Relaxed point defects in MgSnLi2Se4 (I-42m)

Each is one defect in a periodic cell, named by the atoms that it adds and removes. Nearby atoms may have rearranged, and its site needn't be the most stable one. Unless it was free, the lattice is the bulk crystal's, which may come from another functional.

One Se vacancy (Li12Mg6Se23Sn6, charge +2), loosely relaxed in r2SCAN+rVV10:
47
Lattice="2.9108 -8.7323 -5.9382 2.9108 8.7323 -5.9382 8.7323 -2.9108 5.9382" pbc="T T T"
Li 5.784 -2.871 -9.021
Li 5.715 3.034 -8.653
Li 8.829 -0.195 -8.594
Se 4.347 -4.378 -7.497
Se 4.417 1.359 -7.467
Se 7.206 -1.556 -7.377
Sn 6.292 -5.335 -6.36
Mg 2.933 -2.804 -5.926
Sn 5.838 -0.001 -5.873
Sn 5.789 5.806 -5.918
Mg 8.873 -2.796 -5.836
Mg 8.777 2.932 -5.827
Se 12.978 -4.406 -4.449
Se 7.32 -4.344 -4.356
Se 4.387 -1.409 -4.364
Se 7.312 1.4 -4.385
Se 4.349 4.358 -4.427
Se 10.296 -1.362 -4.317
Li 5.886 2.916 -3.07
Li 2.852 0.04 -3.048
Li 8.608 5.867 -3.028
Li 8.752 -5.904 -2.94
Li 5.77 -2.887 -2.941
Li 11.626 -2.943 -2.93
Li 8.749 0.004 -2.905
Se 10.109 -10.126 -1.6
Se 1.532 -1.488 -1.58
Se 4.368 1.462 -1.583
Se 7.289 -7.269 -1.452
Se 10.127 -4.368 -1.526
Se 7.289 -1.496 -1.537
Se 10.173 1.536 -1.547
Se 7.234 4.351 -1.486
Se 4.406 -4.346 -1.439
Mg 11.173 5.359 -0.489
Mg 11.64 -0.01 -0.08
Sn 8.772 -8.707 0.03
Sn 8.718 -2.913 0.002
Mg 5.845 -0.048 -0.003
Sn 8.64 2.819 0.005
Se 10.324 -7.339 1.485
Se 10.189 -1.459 1.452
Se 4.24 -1.375 1.496
Se 7.327 -4.304 1.617
Se 7.262 1.394 1.555
Li 8.826 -5.874 2.886
Li 8.766 -0.085 2.898

One Se vacancy (Li12Mg6Se23Sn6, charge -2), relaxed in r2SCAN+rVV10:
47
Lattice="2.9108 -8.7323 -5.9382 2.9108 8.7323 -5.9382 8.7323 -2.9108 5.9382" pbc="T T T"
Li 5.855 -3.078 -8.866
Se 7.237 -1.368 -7.561
Se 4.416 1.398 -7.539
Se 4.434 -4.413 -7.346
Mg 8.747 -2.882 -6.045
Mg 2.971 2.957 -6.036
Mg 2.948 -2.975 -5.885
Sn 5.811 -0.025 -5.936
Mg 8.722 2.896 -5.78
Sn 5.581 -6.073 -5.595
Se 7.318 -4.324 -4.582
Se 10.207 -1.425 -4.521
Se 4.405 4.388 -4.517
Se 4.388 -1.427 -4.377
Se 12.954 -4.545 -4.297
Se 7.203 1.398 -4.342
Li 5.828 -8.627 -2.986
Li 3.003 -5.849 -2.966
Li 8.648 -5.69 -3.023
Li 5.953 -2.99 -3.031
Li 11.517 -2.899 -2.995
Li 8.748 -0.09 -2.997
Li 2.95 0.146 -2.948
Li 5.709 2.937 -2.944
Se 7.063 -7.026 -1.625
Se 4.635 -4.614 -1.649
Se 10.153 1.512 -1.574
Se 7.367 4.35 -1.588
Se 10.417 -10.226 -1.495
Se 10.175 -4.384 -1.46
Se 7.27 -1.469 -1.474
Se 1.41 -1.22 -1.52
Se 4.33 1.54 -1.426
Sn 8.749 -8.607 -0.185
Sn 3.036 -2.91 -0.215
Mg 11.284 5.453 -0.1
Sn 8.734 -2.909 0.013
Mg 5.725 0.003 0.022
Sn 8.629 2.822 -0.006
Se 10.233 -1.412 1.417
Se 10.25 -7.304 1.631
Se 7.321 -4.325 1.578
Se 4.334 -1.418 1.615
Se 7.248 1.418 1.57
Li 8.847 -5.735 3.003
Li 5.926 -2.784 2.993
Li 8.873 0.024 2.998

One Se vacancy (Li12Mg6Se23Sn6, charge +1, atomic moments summing to 0.6 μB), loosely relaxed in r2SCAN+rVV10:
47
Lattice="2.9108 -8.7323 -5.9382 2.9108 8.7323 -5.9382 8.7323 -2.9108 5.9382" pbc="T T T"
Li 5.687 -2.899 -8.968
Li 5.751 3.019 -8.689
Li 8.843 -0.209 -8.588
Se 4.276 -4.406 -7.49
Se 4.423 1.383 -7.451
Se 7.212 -1.557 -7.345
Sn 6.636 -5.003 -6.715
Mg 2.98 -2.855 -5.948
Sn 5.842 -0.004 -5.86
Sn 5.78 5.802 -5.914
Mg 8.823 -2.843 -5.706
Se 13.001 -4.373 -4.481
Se 4.388 -1.417 -4.371
Se 7.337 1.416 -4.402
Se 4.348 4.363 -4.413
Se 7.292 -4.38 -4.311
Se 10.311 -1.355 -4.297
Li 8.758 -5.858 -2.968
Li 5.818 -2.895 -2.974
Li 2.881 0.036 -3.03
Li 5.838 2.803 -3.018
Li 8.564 5.83 -3.024
Li 11.64 -2.955 -2.908
Li 8.727 -0.008 -2.896
Se 10.067 -10.128 -1.636
Se 1.52 -1.531 -1.611
Se 4.326 1.383 -1.565
Se 7.308 -7.265 -1.461
Se 10.14 -4.371 -1.491
Se 7.275 -1.488 -1.499
Se 10.16 1.515 -1.526
Se 4.398 -4.327 -1.448
Se 7.2 4.341 -1.448
Mg 11.191 5.387 -0.534
Sn 8.774 -8.709 0.036
Sn 8.72 -2.906 0.012
Mg 5.794 0.002 -0.018
Mg 11.635 -0.011 -0.046
Sn 8.633 2.83 0.017
Mg 5.87 -5.788 0.079
Se 10.308 -7.334 1.497
Se 10.186 -1.466 1.479
Se 4.233 -1.398 1.497
Se 7.313 -4.31 1.616
Se 7.263 1.398 1.551
Li 8.786 -5.903 2.884
Li 8.772 -0.052 2.914

One Li vacancy (Li11Mg6Se24Sn6, charge -1), relaxed in r2SCAN+rVV10:
47
Lattice="2.9108 -8.7323 -5.9382 2.9108 8.7323 -5.9382 8.7323 -2.9108 5.9382" pbc="T T T"
Li 5.825 -2.913 -8.906
Se 4.393 -4.382 -7.451
Se 7.257 -1.437 -7.46
Se 4.497 1.497 -7.525
Mg 8.735 -2.904 -5.953
Sn 5.779 0.009 -5.963
Mg 2.981 2.884 -5.997
Mg 2.935 -8.651 -5.875
Sn 5.8 -5.848 -5.901
Mg 2.889 -2.977 -5.876
Se 7.278 -4.38 -4.429
Se 13.082 -4.368 -4.405
Se 4.382 -1.451 -4.406
Se 10.205 -1.441 -4.427
Se 7.262 1.427 -4.432
Se 4.382 4.394 -4.427
Se 4.32 -7.131 -4.34
Li 5.768 -8.694 -3.009
Li 8.74 -5.813 -2.965
Li 2.897 -0.015 -2.964
Li 8.724 -0.012 -2.979
Li 5.82 2.904 -2.99
Li 5.782 -2.974 -2.947
Li 11.674 -2.86 -2.927
Se 4.215 -4.397 -1.588
Se 10.155 -10.161 -1.508
Se 7.287 -7.289 -1.531
Se 10.202 -4.359 -1.495
Se 7.284 -1.502 -1.52
Se 1.44 -1.437 -1.479
Se 4.345 1.471 -1.519
Se 10.178 1.47 -1.53
Se 7.305 4.339 -1.528
Mg 5.749 -5.794 -0.074
Sn 8.746 -8.686 0.025
Sn 2.929 -2.919 -0.025
Sn 8.736 -2.927 0.002
Mg 5.819 -0.005 -0.001
Sn 8.759 2.918 -0.002
Se 7.282 -4.375 1.492
Se 4.338 -1.463 1.526
Se 10.189 -1.465 1.49
Se 7.31 1.473 1.513
Se 10.224 -7.403 1.589
Li 8.782 -5.842 2.938
Li 5.834 -2.906 2.961
Li 8.743 -0.009 2.98

One Sn vacancy (Li12Mg6Se24Sn5, charge -4), loosely relaxed in r2SCAN+rVV10:
47
Lattice="2.9108 -8.7323 -5.9382 2.9108 8.7323 -5.9382 8.7323 -2.9108 5.9382" pbc="T T T"
Mg 5.793 -0.01 -11.665
Li 5.948 -2.933 -8.867
Li 8.749 -0.116 -8.864
Li 5.698 2.988 -8.871
Se 7.234 -1.416 -7.587
Se 4.405 1.461 -7.592
Se 4.356 -4.398 -7.495
Mg 8.552 -2.718 -6.054
Sn 5.804 -5.806 -5.952
Mg 3.096 2.722 -6.019
Mg 3.089 -2.709 -5.93
Sn 11.632 0.026 -5.896
Sn 5.833 5.774 -5.92
Mg 8.565 2.7 -5.813
Se 7.268 -4.38 -4.45
Se 10.169 -1.434 -4.463
Se 4.41 4.328 -4.425
Se 4.416 -7.203 -4.346
Se 13.014 -4.438 -4.299
Se 4.352 -1.435 -4.322
Se 7.262 1.386 -4.267
Li 8.727 -5.837 -2.997
Li 5.711 -2.906 -3.046
Li 2.867 -0.119 -3.019
Li 8.817 0.132 -2.991
Li 5.976 2.924 -3
Li 8.72 5.802 -2.97
Li 11.628 -2.757 -2.917
Se 10.161 -4.342 -1.567
Se 7.362 -1.506 -1.622
Se 4.291 1.519 -1.607
Se 7.304 -7.293 -1.525
Se 4.391 -4.379 -1.468
Se 10.193 -10.216 -1.441
Se 1.412 -1.444 -1.384
Se 10.267 1.464 -1.411
Se 7.275 4.416 -1.429
Mg 5.832 -0.002 -0.219
Sn 8.719 -2.937 -0.017
Sn 8.75 2.926 -0.014
Se 10.228 -7.179 1.399
Se 4.435 -1.436 1.414
Se 7.247 1.423 1.435
Se 7.264 -4.393 1.488
Se 10.142 -1.481 1.508
Li 8.761 -5.829 2.972
Li 8.689 -0.031 2.957

One Sn vacancy (Li12Mg6Se24Sn5, charge -3, atomic moments summing to 0.6 μB), relaxed in r2SCAN+rVV10:
47
Lattice="2.9108 -8.7323 -5.9382 2.9108 8.7323 -5.9382 8.7323 -2.9108 5.9382" pbc="T T T"
Mg 5.811 -0.001 -11.719
Li 5.884 -2.893 -8.862
Li 8.783 -0.05 -8.897
Li 5.764 2.918 -8.843
Se 7.244 -1.352 -7.594
Se 4.344 -4.369 -7.476
Se 4.398 1.384 -7.549
Sn 5.81 -5.789 -5.966
Mg 8.575 -2.709 -6.034
Mg 3.082 2.713 -5.952
Mg 3.051 -2.727 -5.882
Sn 5.836 5.777 -5.917
Mg 8.589 2.719 -5.829
Se 7.263 -4.352 -4.457
Se 4.431 -7.209 -4.374
Se 4.387 -1.352 -4.38
Se 10.195 -1.428 -4.45
Se 4.412 4.346 -4.39
Se 13.018 -4.417 -4.346
Se 7.249 1.327 -4.345
Li 5.715 -2.862 -3.059
Li 8.725 -5.819 -3.011
Li 2.866 -0.116 -3.012
Li 8.802 0.12 -2.986
Li 5.95 2.857 -3.022
Li 8.729 5.807 -2.965
Li 11.61 -2.835 -2.927
Se 7.35 -1.499 -1.609
Se 4.284 1.507 -1.601
Se 10.193 -10.201 -1.459
Se 7.322 -7.276 -1.517
Se 4.387 -4.367 -1.479
Se 10.149 -4.363 -1.537
Se 7.259 4.39 -1.473
Se 1.425 -1.466 -1.407
Se 10.27 1.444 -1.415
Mg 5.821 -0.002 -0.188
Sn 8.746 -8.698 0.031
Sn 8.705 -2.937 -0.012
Sn 8.738 2.917 -0.027
Se 4.424 -1.448 1.437
Se 7.246 1.438 1.437
Se 10.232 -7.232 1.473
Se 7.261 -4.394 1.5
Se 10.126 -1.491 1.527
Li 8.748 -5.83 2.977
Li 8.69 -0.006 2.957

One interstitial Se atom (Li12Mg6Se25Sn6, charge -2), loosely relaxed in r2SCAN+rVV10:
49
Lattice="2.9108 -8.7323 -5.9382 2.9108 8.7323 -5.9382 8.7323 -2.9108 5.9382" pbc="T T T"
Li 5.854 2.848 -8.88
Li 5.984 -2.867 -8.787
Se 4.481 -4.392 -7.446
Se 7.427 -1.43 -7.298
Se 4.425 1.465 -7.333
Mg 2.961 -2.913 -6.013
Sn 5.765 5.787 -5.955
Sn 5.874 -5.817 -5.878
Mg 8.91 -3.009 -5.9
Sn 5.875 -0.018 -5.89
Sn 11.715 -0.041 -5.879
Mg 8.685 2.909 -5.726
Se 4.291 4.387 -4.464
Se 4.466 -7.284 -4.387
Se 7.337 -4.387 -4.375
Se 4.389 -1.474 -4.413
Se 10.347 -1.54 -4.368
Se 11.654 -5.828 -4.257
Se 7.218 1.391 -4.26
Se 13.516 -4.114 -4.116
Li 5.812 -2.978 -2.954
Li 8.89 -0.077 -3.002
Li 2.925 0.049 -3.038
Li 5.768 3.063 -3
Li 5.93 -8.74 -2.924
Li 11.797 -2.94 -2.894
Li 8.67 -5.874 -2.85
Se 7.268 4.563 -1.757
Se 10.378 1.432 -1.742
Se 1.531 -1.47 -1.613
Se 7.34 -1.531 -1.583
Se 4.315 1.548 -1.593
Se 10.256 -10.183 -1.456
Se 4.37 -4.419 -1.451
Se 10.16 -4.328 -1.502
Se 7.239 -7.285 -1.286
Sn 7.985 2.166 -0.718
Mg 5.818 0.014 -0.161
Sn 8.722 -2.914 0.028
Mg 0.094 -0.035 -0.029
Mg 11.555 0.051 -0.048
Se 4.305 -1.436 1.36
Se 10.298 -7.298 1.497
Se 10.13 -1.419 1.519
Se 7.295 -4.282 1.604
Se 6.723 0.986 1.932
Li 8.824 -5.81 2.87
Li 5.83 -2.703 2.907
Li 8.706 0.076 2.974

One interstitial Se atom (Li12Mg6Se25Sn6, charge -1, atomic moments summing to 0.6 μB), loosely relaxed in r2SCAN+rVV10:
49
Lattice="2.9108 -8.7323 -5.9382 2.9108 8.7323 -5.9382 8.7323 -2.9108 5.9382" pbc="T T T"
Se 4.999 -0.969 -10.026
Li 5.83 2.821 -8.91
Li 6.025 -2.804 -8.743
Se 4.506 -4.348 -7.42
Se 4.419 1.492 -7.288
Se 7.432 -1.39 -7.243
Mg 2.961 -2.897 -5.951
Sn 5.695 5.707 -5.96
Sn 5.917 -5.799 -5.899
Mg 8.844 -2.962 -5.809
Sn 5.87 0.014 -5.844
Mg 8.707 2.869 -5.849
Se 4.473 -7.266 -4.443
Se 4.406 -1.46 -4.373
Se 10.386 -1.531 -4.365
Se 4.227 4.377 -4.415
Se 7.341 -4.424 -4.321
Se 7.275 1.426 -4.272
Se 11.993 -5.498 -4.199
Li 5.793 -3.007 -2.958
Li 8.824 -0.129 -3.025
Li 2.898 0 -3.024
Li 5.749 2.997 -3.03
Li 5.871 -8.74 -2.933
Li 8.822 -5.898 -2.929
Li 11.819 -2.91 -2.859
Se 10.287 1.322 -1.671
Se 7.15 4.515 -1.668
Se 10.216 -10.11 -1.583
Se 7.293 -1.551 -1.579
Se 1.492 -1.545 -1.636
Se 4.315 1.493 -1.598
Se 4.324 -4.436 -1.481
Se 10.179 -4.306 -1.473
Se 7.311 -7.288 -1.424
Sn 8.127 2.333 -0.505
Mg 5.61 -0.207 -0.168
Mg 0.146 0.084 -0.196
Sn 8.792 -8.761 0.024
Sn 8.682 -2.933 0.04
Mg 11.526 -0.026 0.04
Se 10.257 -7.313 1.502
Se 4.209 -1.567 1.452
Se 7.251 -4.354 1.573
Se 10.08 -1.477 1.583
Se 6.869 1.07 1.561
Li 8.732 -5.884 2.894
Li 5.8 -2.84 2.948
Li 8.736 0.186 2.919

One interstitial Sn atom (Li12Mg6Se24Sn7, charge +4), loosely relaxed in r2SCAN+rVV10:
49
Lattice="2.9108 -8.7323 -5.9382 2.9108 8.7323 -5.9382 8.7323 -2.9108 5.9382" pbc="T T T"
Li 5.869 -2.951 -8.957
Li 8.673 0.014 -8.841
Se 4.515 1.543 -7.566
Se 4.426 -4.337 -7.535
Se 7.163 -1.422 -7.513
Mg 8.698 -2.811 -6.056
Sn 5.81 -5.762 -5.977
Sn 5.769 -0.006 -5.988
Mg 8.649 2.786 -5.972
Sn 11.689 -0.059 -5.919
Mg 3.35 2.915 -5.87
Sn 5.885 5.814 -5.872
Mg 3 -8.63 -5.789
Se 7.359 -4.377 -4.521
Se 10.241 -1.538 -4.454
Se 4.152 -1.303 -4.517
Se 4.498 -7.165 -4.364
Se 7.188 1.391 -4.42
Se 4.55 4.381 -4.271
Se 13.135 -4.244 -4.205
Li 5.623 -2.957 -3.43
Li 8.785 -0.015 -3.294
Li 8.463 -5.832 -2.866
Li 3.125 -5.673 -2.935
Li 5.894 2.812 -2.907
Li 11.621 -2.769 -2.844
Li 2.837 -0.222 -2.688
Se 10.172 -4.467 -1.682
Se 4.224 1.505 -1.653
Se 7.298 4.444 -1.657
Se 10.208 -10.271 -1.471
Se 7.283 -7.395 -1.467
Se 4.554 -4.164 -1.482
Se 1.304 -1.624 -1.354
Se 7.22 -1.568 -1.358
Se 10.227 1.575 -1.292
Mg 11.648 -5.9 -0.072
Sn 8.704 0 -0.054
Sn 8.66 -3.419 -0.026
Mg 5.371 0.074 0.018
Sn 8.771 3.453 0.04
Se 10.129 -1.577 1.308
Se 7.295 1.568 1.351
Se 10.268 -7.372 1.487
Se 7.217 -4.538 1.622
Se 4.3 -1.448 1.645
Li 8.943 -5.865 2.799
Li 5.905 -2.828 2.906
Li 8.71 -0.015 3.243

One interstitial Sn atom (Li12Mg6Se24Sn7, charge +3, atomic moments summing to 0.7 μB), loosely relaxed in r2SCAN+rVV10:
49
Lattice="2.9108 -8.7323 -5.9382 2.9108 8.7323 -5.9382 8.7323 -2.9108 5.9382" pbc="T T T"
Li 6.094 -2.839 -8.615
Se 4.623 1.267 -7.685
Se 4.4 -4.405 -7.458
Se 7.452 -1.336 -7.354
Mg 3.145 2.651 -6.299
Sn 5.923 -5.904 -5.917
Sn 5.914 0.009 -5.888
Sn 11.621 0.009 -5.832
Mg 8.719 -2.806 -5.743
Se 4.291 4.34 -4.599
Se 12.935 -4.501 -4.524
Se 4.382 -7.238 -4.445
Se 7.289 -4.444 -4.378
Se 4.415 -1.425 -4.44
Se 7.254 1.513 -4.359
Se 10.256 -1.417 -4.24
Li 3.014 -5.747 -3.014
Li 5.798 -2.951 -3.003
Li 2.974 -0.011 -2.959
Li 8.681 0.014 -2.955
Li 5.688 2.898 -3.047
Li 11.641 2.888 -2.984
Li 5.852 -8.593 -2.935
Li 8.751 -5.857 -2.88
Li 11.653 -2.981 -2.928
Se 6.987 4.589 -1.716
Se 7.264 -1.49 -1.56
Se 1.433 -1.441 -1.592
Se 4.368 -4.342 -1.485
Se 10.17 -4.333 -1.515
Se 4.408 1.443 -1.536
Se 10.005 -10.332 -1.373
Se 7.333 -7.269 -1.437
Se 10.055 1.54 -1.425
Sn 8.372 3.161 -0.313
Sn 8.651 -2.941 -0.064
Sn 2.933 -2.81 -0.111
Mg 11.596 -5.765 0.04
Mg 5.792 -0.1 -0.025
Mg 0.041 -0.025 0.015
Mg 5.849 -5.79 0.055
Se 10.27 -1.446 1.39
Se 7.336 1.513 1.438
Se 4.25 -1.417 1.53
Sn 10.199 1.401 1.535
Se 10.206 -7.284 1.561
Se 7.31 -4.29 1.589
Li 5.759 -2.838 2.87
Li 8.675 -0.336 3.285

One interstitial Sn atom (Li12Mg6Se24Sn7, charge +1, atomic moments summing to 0.7 μB), loosely relaxed in r2SCAN+rVV10:
49
Lattice="2.9108 -8.7323 -5.9382 2.9108 8.7323 -5.9382 8.7323 -2.9108 5.9382" pbc="T T T"
Li 5.986 -2.801 -8.701
Se 4.516 1.336 -7.611
Se 7.323 -1.311 -7.353
Se 4.432 -4.426 -7.338
Sn 5.938 -5.9 -5.876
Sn 5.837 0.045 -5.867
Mg 8.736 2.902 -5.871
Mg 2.986 8.648 -5.875
Mg 2.925 -2.932 -5.836
Mg 8.673 -2.783 -5.822
Sn 11.654 -0.033 -5.816
Se 4.296 4.46 -4.66
Se 12.978 -4.414 -4.466
Se 4.446 -7.297 -4.394
Se 7.375 -4.465 -4.367
Se 4.42 -1.43 -4.374
Se 10.228 -1.45 -4.272
Se 7.212 1.511 -4.326
Li 5.657 3.05 -3.103
Li 3.017 -5.811 -3
Li 5.864 -2.982 -3.022
Li 2.965 0.047 -2.971
Li 5.904 -8.712 -2.927
Li 8.763 -5.969 -2.879
Li 11.635 -3.006 -2.907
Li 8.716 0.02 -2.941
Li 11.631 2.891 -2.907
Se 6.889 4.827 -1.887
Se 7.352 -1.58 -1.593
Se 1.505 -1.433 -1.588
Se 4.44 1.515 -1.572
Se 10.211 -4.469 -1.502
Se 4.423 -4.377 -1.537
Se 10.027 1.564 -1.451
Se 7.315 -7.335 -1.393
Se 10.103 -10.321 -1.35
Mg 11.743 -0.134 -0.347
Sn 8.186 3.259 -0.292
Sn 3.01 -2.84 -0.109
Mg 5.901 -0.063 -0.143
Sn 8.72 -3.038 -0.039
Se 10.237 -1.527 1.371
Se 4.365 -1.345 1.41
Sn 10.076 1.504 1.463
Se 10.189 -7.313 1.617
Se 7.287 -4.343 1.587
Se 7.257 1.291 1.578
Li 5.816 -2.75 2.847
Li 8.683 -0.282 3.21

Se in place of one Li atom (Li11Mg6Se25Sn6, charge +1), loosely relaxed in r2SCAN+rVV10:
48
Lattice="2.9108 -8.7323 -5.9382 2.9108 8.7323 -5.9382 8.7323 -2.9108 5.9382" pbc="T T T"
Se 5.406 2.371 -9.539
Li 5.811 -2.83 -8.893
Li 8.687 0.036 -8.827
Se 4.411 -4.373 -7.484
Se 7.25 -1.409 -7.404
Se 4.27 1.32 -7.264
Sn 11.486 -0.021 -6.095
Sn 5.972 -5.714 -6.029
Mg 3.082 -2.787 -5.984
Mg 8.755 -2.901 -5.921
Sn 5.827 5.885 -5.862
Sn 5.908 0.01 -5.787
Mg 2.928 3.025 -5.821
Se 4.486 -7.414 -4.717
Se 13.078 -4.37 -4.444
Se 7.269 -4.344 -4.374
Se 10.212 -1.403 -4.412
Se 4.443 -1.438 -4.311
Se 7.329 1.471 -4.314
Se 4.398 4.468 -4.315
Li 8.759 -5.821 -2.977
Li 11.646 -2.923 -3.009
Li 5.845 2.955 -2.961
Li 2.917 0.002 -2.927
Li 8.731 -0.04 -2.898
Li 11.693 2.848 -2.865
Li 5.766 -3.001 -2.824
Se 10.102 -10.12 -1.63
Se 7.197 -7.173 -1.549
Se 10.189 -4.367 -1.502
Se 1.491 -1.491 -1.533
Se 7.302 -1.532 -1.48
Se 10.173 1.443 -1.493
Se 4.415 1.471 -1.536
Se 7.307 4.373 -1.511
Se 4.236 -4.361 -1.409
Mg 11.495 5.759 -0.178
Sn 8.784 -2.91 0.043
Mg 5.862 -0.014 0.025
Sn 8.726 2.907 -0.004
Mg 5.793 -5.713 0.073
Se 10.146 -7.29 1.335
Se 7.312 1.48 1.533
Se 7.406 -4.386 1.582
Se 10.223 -1.469 1.557
Se 4.331 -1.374 1.582
Li 5.804 -2.934 2.894
Li 8.761 0.01 2.936

Se in place of one Li atom (Li11Mg6Se25Sn6, charge -1), loosely relaxed in r2SCAN+rVV10:
48
Lattice="2.9108 -8.7323 -5.9382 2.9108 8.7323 -5.9382 8.7323 -2.9108 5.9382" pbc="T T T"
Li 5.831 -2.886 -8.99
Se 4.326 2.32 -8.429
Se 4.431 -4.336 -7.523
Se 7.38 -1.501 -7.548
Se 4.105 0.58 -6.803
Mg 8.811 -3.026 -6.106
Mg 3.09 2.926 -6.133
Sn 5.822 -5.819 -5.972
Mg 2.981 -2.854 -5.997
Mg 2.931 -8.604 -5.91
Sn 6.158 -0.292 -5.682
Se 10.09 -1.425 -4.606
Se 7.343 -4.388 -4.518
Se 13.075 -4.325 -4.458
Se 4.419 4.403 -4.48
Se 4.268 -7.002 -4.409
Se 7.413 1.416 -4.316
Se 4.527 -1.668 -4.246
Li 11.631 -2.72 -3.153
Li 5.712 -8.577 -3.072
Li 2.959 -0.014 -3.062
Li 8.721 -5.828 -3.02
Li 5.808 2.881 -3.045
Li 8.859 -0.051 -2.902
Li 5.929 -3.143 -2.83
Se 7.37 4.295 -1.663
Se 7.229 -7.219 -1.58
Se 10.115 -4.335 -1.573
Se 4.359 1.475 -1.57
Se 10.156 -10.097 -1.543
Se 4.282 -4.428 -1.494
Se 7.303 -1.476 -1.528
Se 1.494 -1.379 -1.497
Se 10.232 1.515 -1.537
Sn 8.682 -8.641 -0.061
Sn 8.784 2.927 -0.053
Mg 5.837 -5.755 0.018
Sn 2.969 -2.868 -0.04
Sn 8.767 -2.876 0.012
Mg 5.838 0.034 -0.038
Se 10.124 -7.186 1.411
Se 7.308 -4.271 1.543
Se 4.327 -1.363 1.513
Se 10.206 -1.386 1.475
Se 7.326 1.505 1.472
Li 5.82 -2.8 2.932
Li 8.756 0.041 2.941
Li 8.777 -5.747 2.969

Se in place of one Mg atom (Li12Mg5Se25Sn6, charge +2), loosely relaxed in r2SCAN+rVV10:
48
Lattice="2.9108 -8.7323 -5.9382 2.9108 8.7323 -5.9382 8.7323 -2.9108 5.9382" pbc="T T T"
Li 5.871 -2.906 -8.86
Li 5.74 2.904 -8.863
Li 8.702 -0.109 -8.84
Se 4.332 -4.382 -7.505
Se 7.23 -1.461 -7.389
Se 4.394 1.43 -7.42
Sn 5.865 -5.771 -6.071
Mg 8.696 -2.928 -5.88
Sn 5.811 0.004 -5.875
Mg 2.912 2.896 -5.926
Sn 11.541 0.075 -5.834
Sn 5.912 5.74 -5.833
Se 4.368 -7.28 -4.451
Se 7.187 -4.447 -4.386
Se 13.086 -4.353 -4.428
Se 4.365 -1.454 -4.39
Se 10.182 -1.45 -4.371
Se 7.285 1.46 -4.419
Se 4.371 4.382 -4.381
Li 8.739 -5.826 -2.977
Li 5.817 -2.881 -2.961
Li 2.928 0.05 -3.029
Li 8.721 0.026 -2.959
Li 5.847 2.908 -2.982
Li 11.631 -2.836 -2.896
Se 7.295 -7.322 -1.574
Se 10.168 -4.359 -1.566
Se 4.331 -4.342 -1.563
Se 10.106 -10.109 -1.5
Se 1.553 -1.508 -1.496
Se 7.299 -1.459 -1.541
Se 4.367 1.454 -1.55
Se 10.218 1.49 -1.544
Se 7.276 4.389 -1.518
Sn 8.692 2.872 -0.11
Mg 5.816 -5.831 -0.049
Mg 11.632 -5.788 -0.013
Sn 8.736 -2.912 -0.047
Mg 5.856 0.001 -0.007
Se 10.183 -7.282 1.531
Se 7.294 -4.357 1.459
Se 10.159 -1.493 1.501
Se 4.375 -1.444 1.547
Se 7.327 1.514 1.522
Li 8.701 -5.792 2.913
Li 5.833 -2.972 2.916
Li 8.767 -0.013 2.895
Se 8.731 -2.906 5.906

Se in place of one Mg atom (Li12Mg5Se25Sn6, charge +4), loosely relaxed in r2SCAN+rVV10:
48
Lattice="2.9108 -8.7323 -5.9382 2.9108 8.7323 -5.9382 8.7323 -2.9108 5.9382" pbc="T T T"
Li 5.906 -2.85 -8.796
Li 8.575 0.07 -8.807
Li 5.629 3.157 -8.606
Se 4.371 -4.416 -7.57
Se 4.537 1.324 -7.503
Se 7.365 -1.519 -7.36
Sn 5.896 -5.786 -6.106
Mg 3.051 2.809 -6.038
Sn 5.918 -0.063 -5.882
Mg 8.679 -3.042 -5.782
Sn 11.422 0.034 -5.783
Sn 5.879 5.883 -5.612
Se 4.299 -7.613 -4.957
Se 12.986 -4.348 -4.622
Se 4.407 -1.518 -4.454
Se 7.302 1.499 -4.446
Se 4.276 4.432 -4.397
Se 7.139 -4.553 -4.312
Se 10.134 -1.494 -4.303
Li 3.083 0.128 -3.232
Li 5.804 2.895 -3.071
Li 8.744 -5.91 -2.964
Li 5.871 -2.825 -2.973
Li 8.786 0.142 -2.964
Li 8.575 5.692 -3.03
Li 11.639 -2.836 -2.898
Se 10.18 -4.396 -1.632
Se 7.367 -1.398 -1.596
Se 10.035 -10.199 -1.512
Se 7.272 -7.282 -1.506
Se 4.234 -4.038 -1.481
Se 4.436 1.375 -1.523
Se 10.35 1.547 -1.5
Se 7.267 4.17 -1.388
Se 10.566 5.039 -0.904
Se 1.562 -0.445 -0.767
Mg 11.659 -5.814 -0.095
Mg 5.748 -5.714 -0.068
Sn 8.785 -2.895 -0.141
Mg 5.868 -0.146 0.031
Sn 8.598 2.537 0.033
Se 10.237 -7.377 1.433
Se 7.262 -4.223 1.413
Se 10.243 -1.494 1.385
Se 4.337 -1.337 1.74
Se 7.282 1.24 1.693
Li 8.54 -5.957 2.534
Li 8.913 -0.205 2.946

Se in place of one Mg atom (Li12Mg5Se25Sn6, charge -2), loosely relaxed in r2SCAN+rVV10:
48
Lattice="2.9108 -8.7323 -5.9382 2.9108 8.7323 -5.9382 8.7323 -2.9108 5.9382" pbc="T T T"
Se 6.244 0.472 -10.485
Li 8.432 -0.174 -9.152
Li 5.606 2.583 -9.092
Li 5.88 -2.73 -9.048
Se 4.448 -4.271 -7.611
Se 7.269 -1.48 -7.346
Se 4.274 1.377 -7.295
Sn 6.049 -5.578 -6.127
Mg 2.952 -2.912 -5.985
Mg 8.974 -2.783 -5.955
Mg 8.696 2.842 -6.03
Sn 5.81 -0.038 -5.87
Se 7.492 -4.214 -4.495
Se 12.905 -4.439 -4.388
Se 4.366 -1.486 -4.359
Se 10.325 -1.331 -4.387
Se 7.279 1.41 -4.398
Se 4.36 4.402 -4.427
Se 5.012 -6.615 -4.088
Li 5.84 2.943 -3.058
Li 8.656 -5.895 -3.007
Li 5.783 -3.093 -2.994
Li 11.623 -2.917 -2.955
Li 8.706 -0.069 -2.952
Li 11.655 2.845 -2.991
Li 2.796 -0.077 -2.938
Se 4.362 1.482 -1.664
Se 10.183 -10.181 -1.586
Se 7.215 -7.404 -1.581
Se 4.214 -4.5 -1.572
Se 1.377 -1.518 -1.557
Se 7.303 4.353 -1.601
Se 10.119 -4.383 -1.533
Se 7.221 -1.567 -1.546
Se 10.117 1.418 -1.516
Sn 8.83 -8.736 -0.129
Sn 2.823 -2.925 -0.145
Mg 5.724 -0.042 -0.067
Sn 8.672 -2.97 0.004
Sn 8.684 2.905 -0.013
Mg 11.562 0.012 0.088
Se 4.282 -1.528 1.43
Se 7.198 1.407 1.435
Se 10.222 -7.287 1.451
Se 7.228 -4.428 1.482
Se 10.076 -1.518 1.537
Li 5.838 -2.85 2.923
Li 8.655 0.021 2.97
